Relaxed structures from a DFT study of interstitial Si at the C core of the basal 90° Shockley partial in SiC (P63mc)

They can include metastable forms and reference structures, such as a clean host or a free molecule. Learned potentials proposed many of the starting structures, and made any amorphous part.

The defect in the perfect supercell (C448Si449, charge -2), relaxed in r2SCAN:
897
Lattice="18.6574 -20.1532 -1.5388 18.6574 20.1532 1.5388 0 0 12.3107" pbc="T T T"
Si 18.683 -20.12 -1.522
Si 17.774 -17.625 0.003
C 17.773 -15.728 0.003
Si 15.993 -15.116 0.001
Si 21.327 -15.111 0.002
C 15.993 -13.224 0.001
C 21.323 -13.222 0.002
Si 14.216 -12.598 0.001
Si 19.545 -12.594 0.001
Si 24.873 -12.597 0.001
C 14.216 -10.701 0.001
C 19.542 -10.699 0.001
C 24.865 -10.704 0.001
Si 10.664 -10.08 0.002
Si 15.991 -10.078 0.001
Si 21.318 -10.077 0.001
Si 26.642 -10.081 0
C 10.668 -8.19 0.002
C 15.991 -8.188 0.001
C 21.314 -8.188 0
C 26.631 -8.195 0
Si 7.117 -7.558 0.003
Si 12.442 -7.559 0.002
Si 17.766 -7.558 0.001
Si 23.09 -7.558 0
Si 28.409 -7.564 0
C 7.13 -5.663 0.004
C 12.446 -5.664 0.002
C 17.767 -5.663 0
C 23.085 -5.663 0
C 28.388 -5.668 0.006
Si 5.354 -5.038 0.007
Si 10.671 -5.04 0.002
Si 15.993 -5.039 0.001
Si 21.315 -5.038 0
Si 26.629 -5.04 0.001
C 10.672 -3.152 0.002
C 15.993 -3.151 0.001
C 26.636 -3.15 -0.001
C 5.354 -3.148 0.006
C 21.315 -3.15 0
Si 3.573 -2.517 0.009
Si 8.895 -2.52 0.003
Si 14.219 -2.52 0.001
Si 19.543 -2.518 0.001
Si 24.868 -2.519 -0.001
Si 30.201 -2.518 0.006
C 3.568 -0.618 0.005
C 8.894 -0.625 0.002
C 14.219 -0.626 0.001
C 19.544 -0.624 0.001
C 24.87 -0.624 0
C 30.203 -0.622 -0.003
C 35.583 -0.539 0.049
Si 5.34 0.001 0.003
Si 10.667 -0.002 0.002
Si 15.994 -0.001 0.001
Si 21.322 0 0.001
Si 26.652 -0.003 0
Si 31.844 -5.046 0.056
C 31.948 -3.154 0.05
C 18.665 -18.252 1.544
Si 20.44 -17.629 1.541
C 15.104 -15.73 1.543
C 20.439 -15.732 1.54
Si 18.659 -15.112 1.541
C 13.327 -13.226 1.54
C 18.658 -13.222 1.541
C 23.986 -13.227 1.54
Si 16.88 -12.595 1.54
Si 22.21 -12.594 1.541
C 11.552 -10.702 1.54
C 16.879 -10.699 1.54
C 22.204 -10.7 1.54
Si 13.328 -10.079 1.54
Si 18.654 -10.077 1.54
Si 23.98 -10.078 1.54
C 8.006 -8.19 1.542
C 13.33 -8.19 1.54
C 18.652 -8.188 1.539
C 23.973 -8.19 1.54
C 29.291 -8.202 1.539
Si 9.78 -7.559 1.541
Si 15.105 -7.558 1.54
Si 20.428 -7.557 1.539
Si 25.75 -7.559 1.539
C 9.788 -5.664 1.542
C 15.107 -5.663 1.54
C 20.425 -5.662 1.538
C 25.739 -5.665 1.541
Si 8.012 -5.04 1.544
Si 13.332 -5.04 1.54
Si 18.653 -5.038 1.539
Si 23.972 -5.039 1.539
C 8.013 -3.151 1.543
C 13.333 -3.151 1.54
C 18.654 -3.15 1.539
C 23.976 -3.15 1.539
C 29.29 -3.15 1.543
Si 6.235 -2.519 1.545
Si 11.557 -2.52 1.541
Si 16.88 -2.519 1.54
Si 22.205 -2.518 1.539
Si 27.528 -2.52 1.541
Si 32.874 -2.512 1.547
C 6.232 -0.623 1.543
C 11.556 -0.626 1.54
C 16.881 -0.625 1.54
C 22.207 -0.624 1.539
C 27.535 -0.623 1.539
C 32.882 -0.611 1.54
Si 2.683 0.008 1.548
Si 8.004 -0.001 1.541
Si 13.331 -0.002 1.54
Si 18.658 0 1.539
Si 23.986 -0.001 1.539
Si 29.323 -0.007 1.536
C 2.679 1.899 1.543
C 8.004 1.887 1.541
C 13.331 1.885 1.54
C 18.659 1.887 1.539
C 23.988 1.888 1.539
C 29.32 1.887 1.539
Si 4.451 2.523 1.542
Si 9.778 2.517 1.541
Si 15.107 2.518 1.539
Si 20.436 2.52 1.539
Si 25.767 2.517 1.539
Si 31.103 2.51 1.535
C 4.448 4.418 1.541
C 9.775 4.408 1.54
C 15.105 4.41 1.539
C 20.437 4.413 1.54
C 25.766 4.413 1.54
C 31.098 4.412 1.539
Si 7.998 5.035 1.54
Si 13.328 5.035 1.539
Si 18.66 5.039 1.539
Si 23.991 5.038 1.54
Si 29.323 5.033 1.54
C 7.992 6.921 1.54
C 13.324 6.918 1.538
C 18.661 6.924 1.539
C 23.991 6.926 1.54
C 29.321 6.924 1.54
Si 11.54 7.542 1.538
Si 16.882 7.558 1.537
Si 22.214 7.56 1.54
Si 27.545 7.555 1.54
C 11.524 9.422 1.537
C 16.886 9.446 1.536
C 22.217 9.453 1.541
C 27.546 9.45 1.541
Si 13.3 10.043 1.533
Si 18.663 10.081 1.54
Si 23.992 10.077 1.541
C 13.265 11.897 1.531
C 18.674 11.961 1.542
C 24 11.965 1.543
Si 20.454 12.606 1.549
C 30.983 -5.675 1.589
Si 29.256 -5.039 1.562
C 0.918 -0.601 1.558
Si 34.663 0.026 1.556
C 34.651 1.914 1.551
Si 15.04 12.512 1.582
C 20.543 14.494 1.58
Si 18.776 15.127 1.614
C 18.757 17.053 1.566
Si 16.955 17.727 1.604
C 14.814 14.281 1.754
Si 16.057 15.16 2.899
Si 17.771 -17.63 3.08
C 17.77 -15.732 3.08
Si 15.992 -15.111 3.08
Si 21.325 -15.113 3.079
C 15.993 -13.221 3.079
C 21.322 -13.224 3.079
Si 14.216 -12.597 3.079
Si 19.545 -12.594 3.079
Si 24.874 -12.596 3.079
C 14.215 -10.701 3.079
C 19.542 -10.699 3.079
C 24.867 -10.703 3.079
Si 10.665 -10.079 3.079
Si 15.991 -10.078 3.079
Si 21.317 -10.076 3.078
Si 26.645 -10.079 3.078
C 10.668 -8.19 3.08
C 15.991 -8.189 3.079
C 21.312 -8.188 3.078
C 26.634 -8.193 3.079
Si 7.119 -7.558 3.083
Si 12.443 -7.559 3.079
Si 17.766 -7.557 3.078
Si 23.088 -7.557 3.077
Si 28.412 -7.559 3.077
C 7.135 -5.664 3.087
C 12.448 -5.664 3.079
C 17.766 -5.662 3.078
C 23.081 -5.663 3.077
C 28.377 -5.668 3.093
Si 5.361 -5.037 3.091
Si 10.673 -5.04 3.08
Si 15.993 -5.039 3.079
Si 21.312 -5.038 3.077
Si 26.622 -5.04 3.085
Si 31.991 -5.047 3.06
C 10.674 -3.152 3.08
C 15.993 -3.151 3.079
C 26.633 -3.15 3.08
C 31.979 -3.152 3.08
C 5.36 -3.147 3.089
C 21.314 -3.149 3.077
Si 3.582 -2.515 3.092
Si 8.898 -2.519 3.081
Si 14.219 -2.52 3.079
Si 19.542 -2.518 3.078
Si 24.866 -2.519 3.079
Si 30.206 -2.529 3.074
C 3.576 -0.618 3.086
C 8.895 -0.625 3.08
C 14.219 -0.626 3.079
C 19.543 -0.624 3.078
C 24.871 -0.623 3.078
C 30.207 -0.627 3.076
C 35.554 -0.609 3.09
Si 0.012 0.009 3.087
Si 5.345 0.002 3.083
Si 10.668 -0.002 3.079
Si 15.994 -0.001 3.079
Si 21.321 0 3.078
Si 26.653 -0.003 3.078
Si 31.991 -0.005 3.073
C 5.341 1.891 3.081
C 10.668 1.885 3.079
C 15.995 1.886 3.078
C 21.323 1.888 3.078
C 26.653 1.888 3.079
C 31.985 1.891 3.08
Si 7.114 2.519 3.08
Si 12.443 2.518 3.079
Si 17.771 2.519 3.078
Si 23.101 2.519 3.078
Si 28.434 2.514 3.078
Si 33.761 2.527 3.082
C 7.111 4.413 3.08
C 12.44 4.409 3.078
C 17.771 4.411 3.078
C 23.102 4.413 3.079
C 28.432 4.412 3.079
Si 5.334 5.039 3.08
Si 10.662 5.033 3.08
Si 15.994 5.037 3.078
Si 21.325 5.039 3.079
Si 26.657 5.035 3.079
Si 31.984 5.036 3.079
C 10.656 6.916 3.081
C 15.994 6.921 3.077
C 21.327 6.925 3.079
C 26.656 6.925 3.079
Si 8.88 7.553 3.079
Si 14.214 7.553 3.078
Si 19.548 7.558 3.079
Si 24.88 7.557 3.079
Si 30.209 7.555 3.079
C 8.871 9.444 3.078
C 14.212 9.438 3.074
C 19.553 9.448 3.08
C 24.882 9.451 3.08
Si 10.649 10.07 3.076
Si 15.999 10.061 3.083
Si 21.328 10.078 3.082
Si 26.658 10.075 3.08
C 16.007 11.924 3.086
C 21.339 11.961 3.087
Si 12.413 12.593 3.075
Si 17.779 12.586 3.082
Si 23.114 12.597 3.086
C 17.827 14.459 3.101
C 23.15 14.49 3.098
Si 21.38 15.119 3.108
C 21.369 17.009 3.101
C 15.994 17.058 3.092
Si 19.597 17.657 3.1
C 18.663 -18.257 4.618
Si 20.439 -17.631 4.619
C 15.103 -15.73 4.616
C 20.438 -15.734 4.618
Si 18.659 -15.112 4.618
C 13.327 -13.226 4.618
C 18.658 -13.222 4.617
C 23.986 -13.227 4.617
Si 16.88 -12.595 4.618
Si 22.21 -12.594 4.617
C 11.552 -10.702 4.618
C 16.879 -10.699 4.618
C 22.204 -10.7 4.617
Si 13.328 -10.079 4.618
Si 18.654 -10.077 4.617
Si 23.98 -10.077 4.616
C 8.008 -8.191 4.62
C 13.33 -8.19 4.618
C 18.652 -8.188 4.617
C 23.972 -8.19 4.616
C 29.308 -8.19 4.613
Si 9.782 -7.559 4.619
Si 15.105 -7.558 4.618
Si 20.427 -7.557 4.617
Si 25.747 -7.558 4.615
C 9.792 -5.665 4.619
C 15.107 -5.663 4.618
C 20.425 -5.662 4.617
C 25.727 -5.665 4.616
C 31.084 -5.664 4.606
Si 8.019 -5.039 4.62
Si 13.333 -5.04 4.618
Si 18.653 -5.038 4.617
Si 23.966 -5.039 4.616
Si 29.304 -5.044 4.611
C 8.018 -3.15 4.621
C 13.333 -3.152 4.618
C 29.307 -3.153 4.615
C 18.654 -3.15 4.617
C 23.971 -3.149 4.616
Si 6.242 -2.516 4.621
Si 11.558 -2.52 4.619
Si 16.88 -2.519 4.617
Si 22.202 -2.518 4.617
Si 27.535 -2.524 4.615
Si 32.875 -2.528 4.613
C 0.905 -0.618 4.622
C 6.237 -0.621 4.62
C 11.557 -0.626 4.618
C 16.881 -0.625 4.617
C 22.206 -0.623 4.617
C 27.539 -0.626 4.616
C 32.877 -0.625 4.616
Si 2.678 0.002 4.621
Si 8.008 0 4.619
Si 13.331 -0.001 4.618
Si 18.657 0 4.617
Si 23.986 0 4.617
Si 29.323 -0.008 4.616
Si 34.657 -0.002 4.619
C 2.674 1.894 4.619
C 8.005 1.888 4.619
C 13.331 1.885 4.617
C 18.659 1.887 4.617
C 23.987 1.888 4.617
C 29.319 1.886 4.617
C 34.652 1.896 4.62
Si 4.448 2.521 4.619
Si 9.779 2.518 4.618
Si 15.107 2.518 4.617
Si 20.436 2.519 4.617
Si 25.767 2.517 4.617
Si 31.098 2.515 4.618
C 4.446 4.416 4.618
C 9.775 4.41 4.619
C 15.105 4.41 4.616
C 20.437 4.412 4.617
C 25.767 4.413 4.617
C 31.096 4.414 4.618
Si 7.998 5.037 4.618
Si 13.328 5.036 4.617
Si 18.66 5.037 4.617
Si 23.991 5.037 4.618
Si 29.321 5.034 4.618
C 7.993 6.923 4.618
C 13.325 6.92 4.617
C 18.662 6.921 4.618
C 23.992 6.925 4.618
C 29.321 6.925 4.618
Si 11.549 7.557 4.616
Si 16.883 7.552 4.619
Si 22.215 7.558 4.619
Si 27.545 7.555 4.618
C 11.546 9.448 4.614
C 16.887 9.436 4.621
C 22.219 9.45 4.62
C 27.547 9.45 4.618
Si 13.328 10.081 4.61
Si 18.662 10.073 4.622
Si 23.994 10.075 4.62
C 13.324 11.965 4.606
C 18.669 11.952 4.625
C 24.002 11.962 4.623
Si 15.109 12.624 4.595
Si 20.441 12.598 4.622
C 15.125 14.51 4.573
C 20.46 14.493 4.628
Si 18.668 15.111 4.628
C 18.674 17.01 4.621
Si 16.88 17.641 4.624
Si 28.413 -7.559 6.149
C 28.383 -5.667 6.135
Si 26.624 -5.04 6.145
Si 31.97 -5.046 6.146
C 31.982 -3.154 6.15
C 15.991 11.966 6.147
Si 12.436 12.6 6.146
Si 15.983 15.113 6.125
Si 17.773 -17.626 6.157
C 17.772 -15.729 6.156
Si 15.992 -15.116 6.157
Si 21.326 -15.111 6.156
C 15.993 -13.224 6.157
C 21.323 -13.223 6.155
Si 14.216 -12.598 6.157
Si 19.545 -12.594 6.156
Si 24.874 -12.596 6.155
C 14.216 -10.701 6.157
C 19.541 -10.699 6.156
C 24.868 -10.703 6.154
Si 10.665 -10.08 6.157
Si 15.991 -10.078 6.157
Si 21.317 -10.077 6.155
Si 26.645 -10.079 6.154
C 10.669 -8.191 6.158
C 15.991 -8.189 6.157
C 21.312 -8.188 6.155
C 26.635 -8.193 6.151
Si 7.119 -7.558 6.157
Si 12.443 -7.559 6.157
Si 17.766 -7.557 6.156
Si 23.088 -7.557 6.155
C 7.134 -5.664 6.155
C 12.448 -5.664 6.158
C 17.766 -5.662 6.156
C 23.08 -5.663 6.156
Si 5.359 -5.037 6.153
Si 10.674 -5.04 6.158
Si 15.993 -5.039 6.157
Si 21.312 -5.038 6.156
C 10.674 -3.152 6.158
C 15.993 -3.151 6.157
C 26.633 -3.15 6.151
C 5.357 -3.147 6.155
C 21.314 -3.149 6.156
Si 3.577 -2.513 6.154
Si 8.899 -2.519 6.159
Si 14.219 -2.52 6.157
Si 19.542 -2.518 6.156
Si 24.866 -2.519 6.153
Si 30.205 -2.528 6.156
C 3.575 -0.617 6.156
C 8.896 -0.625 6.158
C 14.219 -0.626 6.157
C 19.543 -0.624 6.156
C 24.871 -0.624 6.155
C 30.208 -0.627 6.156
C 35.549 -0.621 6.152
Si 0.01 0.002 6.156
Si 5.345 0.002 6.157
Si 10.669 -0.002 6.157
Si 15.994 -0.001 6.156
Si 21.321 0 6.156
Si 26.653 -0.003 6.155
Si 31.992 -0.007 6.158
C 5.341 1.891 6.157
C 10.668 1.885 6.157
C 15.995 1.886 6.156
C 21.323 1.888 6.156
C 26.653 1.888 6.155
C 31.986 1.889 6.155
Si 7.114 2.52 6.157
Si 12.443 2.518 6.156
Si 17.771 2.519 6.156
Si 23.101 2.519 6.156
Si 28.434 2.514 6.156
Si 33.761 2.527 6.154
C 7.111 4.413 6.156
C 12.44 4.41 6.156
C 17.771 4.411 6.156
C 23.102 4.413 6.156
C 28.432 4.412 6.156
Si 5.333 5.039 6.156
Si 10.663 5.037 6.156
Si 15.993 5.036 6.156
Si 21.326 5.038 6.156
Si 26.657 5.035 6.157
Si 31.984 5.036 6.157
C 10.66 6.923 6.155
C 15.991 6.918 6.155
C 21.327 6.924 6.157
C 26.657 6.924 6.157
Si 8.883 7.557 6.155
Si 14.215 7.558 6.154
Si 19.549 7.557 6.157
Si 24.881 7.556 6.157
Si 30.209 7.555 6.157
C 8.878 9.45 6.154
C 14.214 9.449 6.152
C 19.554 9.446 6.159
C 24.884 9.449 6.158
Si 10.658 10.078 6.153
Si 15.993 10.082 6.151
Si 21.328 10.077 6.159
Si 26.659 10.073 6.158
C 21.335 11.964 6.16
Si 17.769 12.599 6.156
Si 23.109 12.597 6.16
C 17.775 14.492 6.165
C 23.122 14.492 6.162
Si 21.338 15.118 6.162
C 16 17.006 6.162
C 21.343 17.009 6.163
Si 19.556 17.635 6.16
C 30.995 -5.677 7.637
Si 18.683 -20.12 7.684
C 18.677 -18.236 7.694
Si 20.446 -17.621 7.697
C 15.106 -15.737 7.696
C 20.443 -15.727 7.696
Si 18.66 -15.113 7.696
C 13.328 -13.228 7.696
C 18.658 -13.222 7.695
C 23.986 -13.226 7.694
Si 16.88 -12.596 7.696
Si 22.21 -12.594 7.694
C 11.553 -10.703 7.696
C 16.879 -10.7 7.695
C 22.204 -10.7 7.694
Si 13.328 -10.08 7.696
Si 18.654 -10.077 7.695
Si 23.981 -10.078 7.693
C 8.006 -8.19 7.696
C 13.33 -8.19 7.696
C 18.652 -8.188 7.695
C 23.973 -8.19 7.692
C 29.292 -8.201 7.688
Si 9.781 -7.559 7.696
Si 15.105 -7.559 7.696
Si 20.428 -7.557 7.695
Si 25.75 -7.559 7.691
C 9.788 -5.664 7.696
C 15.107 -5.664 7.696
C 20.425 -5.662 7.695
C 25.739 -5.665 7.689
Si 8.013 -5.039 7.696
Si 13.333 -5.04 7.696
Si 18.653 -5.038 7.695
Si 23.972 -5.039 7.692
Si 29.259 -5.041 7.668
C 8.013 -3.15 7.696
C 13.333 -3.152 7.696
C 29.29 -3.151 7.686
C 18.654 -3.15 7.695
C 23.975 -3.15 7.693
Si 6.236 -2.518 7.696
Si 11.558 -2.52 7.697
Si 16.88 -2.519 7.695
Si 22.205 -2.519 7.694
Si 27.527 -2.521 7.69
Si 32.87 -2.519 7.693
C 0.916 -0.609 7.688
C 6.233 -0.622 7.697
C 11.557 -0.626 7.696
C 16.881 -0.625 7.695
C 22.207 -0.624 7.694
C 27.536 -0.624 7.693
C 32.886 -0.619 7.692
Si 2.683 0.006 7.693
Si 8.005 -0.001 7.697
Si 13.331 -0.001 7.696
Si 18.657 0 7.695
Si 23.986 -0.001 7.694
Si 29.323 -0.006 7.697
Si 34.661 0.025 7.681
C 2.678 1.897 7.696
C 8.004 1.887 7.695
C 13.331 1.885 7.695
C 18.659 1.887 7.695
C 23.988 1.888 7.695
C 29.319 1.887 7.694
C 34.65 1.912 7.687
Si 4.45 2.522 7.695
Si 9.778 2.518 7.695
Si 15.107 2.518 7.695
Si 20.436 2.519 7.695
Si 25.767 2.517 7.695
Si 31.103 2.509 7.7
C 4.447 4.418 7.695
C 9.775 4.41 7.693
C 15.105 4.41 7.695
C 20.437 4.412 7.695
C 25.767 4.413 7.695
C 31.098 4.411 7.696
Si 7.998 5.037 7.694
Si 13.328 5.037 7.694
Si 18.66 5.037 7.695
Si 23.991 5.037 7.695
Si 29.323 5.032 7.696
C 7.993 6.924 7.693
C 13.325 6.921 7.692
C 18.661 6.921 7.695
C 23.992 6.925 7.696
C 29.322 6.924 7.696
Si 11.549 7.556 7.693
Si 16.883 7.554 7.691
Si 22.215 7.558 7.696
Si 27.546 7.554 7.696
C 11.545 9.448 7.693
C 16.886 9.44 7.686
C 22.219 9.45 7.696
C 27.547 9.45 7.697
Si 13.326 10.078 7.692
Si 18.66 10.078 7.695
Si 23.994 10.075 7.696
C 13.32 11.962 7.69
C 18.663 11.964 7.697
C 24.002 11.962 7.696
Si 15.104 12.601 7.689
Si 20.44 12.599 7.697
C 15.104 14.495 7.678
C 20.448 14.494 7.699
Si 18.655 15.117 7.704
C 18.673 17.009 7.7
Si 16.883 17.628 7.701
Si 17.773 -17.632 9.236
C 17.773 -15.731 9.235
Si 15.994 -15.117 9.235
Si 21.329 -15.109 9.234
C 15.993 -13.224 9.234
C 21.324 -13.221 9.234
Si 14.216 -12.598 9.234
Si 19.545 -12.594 9.234
Si 24.873 -12.597 9.233
C 14.216 -10.702 9.235
C 19.542 -10.699 9.234
C 24.865 -10.704 9.232
Si 10.665 -10.08 9.235
Si 15.991 -10.078 9.234
Si 21.318 -10.077 9.233
Si 26.642 -10.081 9.231
C 10.668 -8.191 9.235
C 15.991 -8.189 9.234
C 21.314 -8.188 9.233
C 26.631 -8.195 9.229
Si 7.117 -7.558 9.235
Si 12.443 -7.559 9.235
Si 17.766 -7.558 9.234
Si 23.09 -7.558 9.232
Si 28.408 -7.564 9.228
C 7.13 -5.663 9.234
C 12.447 -5.664 9.235
C 17.767 -5.663 9.234
C 23.085 -5.663 9.232
C 28.387 -5.669 9.22
Si 5.354 -5.038 9.233
Si 10.671 -5.04 9.235
Si 15.993 -5.039 9.235
Si 21.315 -5.038 9.233
Si 26.628 -5.04 9.227
Si 31.852 -5.035 9.166
C 10.672 -3.152 9.235
C 15.993 -3.151 9.234
C 26.636 -3.15 9.232
C 5.355 -3.148 9.234
C 21.315 -3.15 9.233
C 31.94 -3.149 9.179
Si 3.576 -2.517 9.233
Si 8.895 -2.52 9.236
Si 14.219 -2.52 9.235
Si 19.543 -2.519 9.233
Si 24.868 -2.519 9.233
Si 30.195 -2.515 9.223
C 3.57 -0.618 9.235
C 8.894 -0.625 9.236
C 14.219 -0.626 9.235
C 19.544 -0.624 9.234
C 24.87 -0.624 9.233
C 30.203 -0.621 9.234
C 35.581 -0.547 9.186
Si 5.341 0.001 9.236
Si 10.668 -0.002 9.235
Si 15.994 -0.001 9.234
Si 21.322 0 9.233
Si 26.653 -0.003 9.233
C 5.341 1.891 9.235
C 10.667 1.885 9.234
C 15.995 1.886 9.234
C 21.323 1.888 9.234
C 26.653 1.888 9.233
C 31.989 1.879 9.235
Si 7.114 2.519 9.234
Si 12.442 2.518 9.234
Si 17.771 2.519 9.234
Si 23.101 2.519 9.234
Si 28.434 2.515 9.234
Si 33.766 2.513 9.239
C 7.111 4.413 9.233
C 12.44 4.41 9.233
C 17.771 4.411 9.234
C 23.102 4.413 9.234
C 28.432 4.412 9.234
Si 5.334 5.039 9.233
Si 10.662 5.034 9.232
Si 15.994 5.037 9.233
Si 21.325 5.039 9.234
Si 26.657 5.035 9.234
Si 31.987 5.032 9.235
C 10.657 6.918 9.23
C 15.993 6.922 9.232
C 21.326 6.925 9.234
C 26.657 6.925 9.235
Si 8.88 7.554 9.232
Si 14.214 7.554 9.231
Si 19.548 7.559 9.233
Si 24.88 7.557 9.235
Si 30.21 7.554 9.235
C 8.872 9.445 9.231
C 14.212 9.44 9.23
C 19.552 9.449 9.233
C 24.883 9.451 9.235
Si 10.65 10.07 9.231
Si 15.997 10.061 9.223
Si 21.328 10.078 9.233
Si 26.658 10.074 9.235
C 15.999 11.93 9.215
C 21.337 11.963 9.232
Si 12.412 12.59 9.223
Si 17.769 12.593 9.242
Si 23.113 12.597 9.232
C 23.142 14.491 9.224
Si 15.973 15.106 9.248
Si 21.371 15.12 9.218
C 21.36 17.011 9.226
Si 19.582 17.647 9.225
Si 32.006 -0.031 9.255
C 17.772 14.49 9.256
C 16.001 17.006 9.253
C 14.888 14.335 10.554
Si 15.056 12.53 10.727
C 20.521 14.498 10.743
Si 18.755 15.128 10.739
Si 16.95 17.727 10.729
C 18.679 -18.235 10.776
Si 20.447 -17.62 10.774
C 15.106 -15.737 10.773
C 20.443 -15.726 10.773
Si 18.661 -15.113 10.773
C 13.328 -13.228 10.773
C 18.659 -13.222 10.773
C 23.987 -13.226 10.773
Si 16.881 -12.596 10.773
Si 22.21 -12.594 10.773
C 11.552 -10.703 10.774
C 16.879 -10.7 10.773
C 22.204 -10.7 10.772
Si 13.328 -10.079 10.773
Si 18.655 -10.077 10.773
Si 23.981 -10.078 10.772
C 8.005 -8.19 10.774
C 13.329 -8.19 10.774
C 18.653 -8.188 10.773
C 23.974 -8.19 10.771
C 29.278 -8.214 10.768
Si 9.78 -7.559 10.774
Si 15.104 -7.559 10.773
Si 20.429 -7.557 10.772
Si 25.751 -7.559 10.771
C 9.787 -5.664 10.774
C 15.106 -5.663 10.773
C 20.427 -5.662 10.772
C 25.741 -5.665 10.77
C 31 -5.707 10.762
Si 8.011 -5.04 10.775
Si 13.332 -5.04 10.774
Si 18.654 -5.039 10.772
Si 23.974 -5.039 10.771
Si 29.267 -5.049 10.767
C 8.011 -3.151 10.775
C 13.332 -3.151 10.774
C 18.654 -3.15 10.773
C 23.976 -3.15 10.771
C 29.303 -3.154 10.77
Si 32.921 -2.738 10.768
Si 6.233 -2.519 10.776
Si 11.556 -2.52 10.774
Si 16.881 -2.519 10.773
Si 22.205 -2.519 10.772
Si 27.535 -2.522 10.771
C 32.886 -0.678 10.772
C 0.904 -0.596 10.772
C 6.231 -0.623 10.775
C 11.556 -0.626 10.774
C 16.881 -0.625 10.773
C 22.207 -0.624 10.772
C 27.535 -0.624 10.772
Si 2.677 0.009 10.775
Si 8.004 -0.002 10.774
Si 13.331 -0.002 10.773
Si 18.658 0 10.773
Si 23.986 -0.001 10.772
Si 29.321 -0.004 10.772
Si 34.663 -0.04 10.775
C 2.68 1.9 10.774
C 8.003 1.887 10.773
C 13.331 1.885 10.773
C 18.659 1.887 10.773
C 23.988 1.888 10.772
C 29.319 1.889 10.772
C 34.658 1.884 10.773
Si 4.451 2.523 10.774
Si 9.777 2.516 10.772
Si 15.107 2.518 10.772
Si 20.436 2.52 10.773
Si 25.768 2.517 10.772
Si 31.104 2.509 10.773
C 4.449 4.418 10.773
C 9.774 4.408 10.771
C 15.105 4.41 10.772
C 20.436 4.413 10.773
C 25.767 4.413 10.773
C 31.098 4.411 10.773
Si 7.997 5.035 10.772
Si 13.328 5.035 10.772
Si 18.66 5.039 10.773
Si 23.991 5.038 10.773
Si 29.323 5.032 10.773
C 7.992 6.921 10.77
C 13.324 6.918 10.771
C 18.66 6.924 10.773
C 23.991 6.926 10.773
C 29.321 6.924 10.773
Si 11.542 7.546 10.771
Si 16.882 7.558 10.773
Si 22.214 7.559 10.773
Si 27.545 7.555 10.774
C 11.53 9.429 10.77
C 16.884 9.447 10.77
C 22.218 9.453 10.774
C 27.546 9.45 10.774
Si 13.306 10.052 10.77
Si 18.662 10.08 10.771
Si 23.993 10.077 10.774
C 13.279 11.916 10.765
C 18.671 11.961 10.772
C 24 11.965 10.774
Si 20.449 12.605 10.77
C 18.715 17.028 10.759
Si 32.005 -0.028 12.289
C 5.341 1.891 12.313
C 10.667 1.885 12.312
C 15.995 1.886 12.311
C 21.323 1.888 12.311
C 26.653 1.888 12.311
C 31.989 1.881 12.309
Si 7.114 2.518 12.313
Si 12.442 2.517 12.311
Si 17.771 2.519 12.311
Si 23.101 2.519 12.311
Si 28.435 2.515 12.311
Si 33.766 2.513 12.308
C 7.111 4.412 12.312
C 12.44 4.408 12.311
C 17.771 4.411 12.311
C 23.102 4.414 12.312
C 28.432 4.413 12.312
Si 5.334 5.039 12.312
Si 10.661 5.03 12.311
Si 15.994 5.036 12.311
Si 21.325 5.039 12.312
Si 26.657 5.035 12.312
Si 31.987 5.032 12.311
C 10.654 6.912 12.309
C 15.994 6.919 12.31
C 21.326 6.926 12.312
C 26.656 6.925 12.312
Si 8.878 7.55 12.31
Si 14.217 7.553 12.309
Si 19.549 7.56 12.311
Si 24.88 7.557 12.312
Si 30.21 7.554 12.312
C 8.865 9.439 12.309
C 14.214 9.44 12.307
C 19.553 9.45 12.311
C 24.882 9.452 12.313
Si 10.641 10.059 12.309
Si 15.996 10.088 12.308
Si 21.326 10.082 12.312
Si 26.658 10.075 12.313
C 15.986 11.987 12.308
C 21.336 11.969 12.313
Si 12.398 12.56 12.306
Si 17.792 12.622 12.313
Si 23.111 12.6 12.313
C 18.114 14.462 12.303
C 23.137 14.493 12.313
Si 14.936 14.936 12.285
Si 21.36 15.119 12.316
C 21.36 17.01 12.312
C 16.179 17.348 12.297
Si 19.587 17.661 12.319
Si 16.79 15.633 12.764
